Crystal record: Sr4Cd2BiSb3 (Cm)

This crystal was built from Ba2CdSb2 (Cmc21; itself a constructed crystal) by replacing Ba by Sr, then replacing 25% of the Sb by Bi in an ordered pattern.

HSE06: hybrid DFT (VASP), gave the structure
r2SCAN: meta-GGA DFT (VASP), relaxed for itself
MACE-MPA-0: machine-learned potential, relaxed for itself

Computing times, on virtual CPUs of a shared Intel Xeon server
Method | k-points | One run
HSE06 (VASP) | 3×2×3 | not given
r2SCAN (VASP) | 5×3×5 | not given
TASK (GPAW) | 5×3×5 | 14 min on 4 CPUs
MACE-MPA-0 | n/a | under 1 s on 1 CPU
One run is the wall time to compute the 10-atom cell from scratch, at fixed geometry with those k-points, plus any analysis of its bands, orbitals and charges, which differs between methods. Semilocal runs correct the energies, forces and stresses of HSE06 (VASP) for a coarse k-mesh, and a single run's time leaves them out.

Spin-orbit coupling is left out of the properties listed below, though the crystal holds Bi and Sb. The HSE06 k-mesh is coarse, which can put its gap about 0.05 eV off.

The crystal is monoclinic (Cm). Its primitive cell in fractional coordinates:
a, b, c = 4.802, 7.912, 9.368 Å; α, β, γ = 89.97°, 75.15°, 90°
Cd 0.4055 0.6569 0.1889
Cd 0.5927 0.1557 0.8146
Bi 0.1747 0.2557 0.6505
Sb 0.8274 0.7503 0.3453
Sb 0.4342 0.2838 0.1316
Sb 0.5648 0.784 0.8703
Sr 0.0256 0.4977 0.9487
Sr 0.9727 0.9962 0.0545
Sr 0.2017 0.8227 0.5965
Sr 0.8005 0.3277 0.3989

Property | HSE06 | r2SCAN | MACE-MPA-0
Band gap (eV) | 1.01 | 0.83 | n/a
Formation energy (eV/atom) | −0.937 | −0.994 | −0.805
Volume per atom (Å³) | 34.40 | 34.47 | 34.16
Bulk modulus (GPa) | n/a | n/a | 27
Harmonic-mean electron mass (m_e) | n/a | 0.118 | n/a
Harmonic-mean hole mass (m_e) | n/a | 0.22 | n/a

In HSE06 the gap is direct; the valence edge is mainly Sb p and Bi p. PBEsol in the program VASP disagrees on the band gap, giving 0.44 eV. TASK in the program GPAW disagrees on the band gap, giving 1.38 eV.

At 0 K, MACE-MPA-0 finds no imaginary vibration in a supercell of 40 atoms.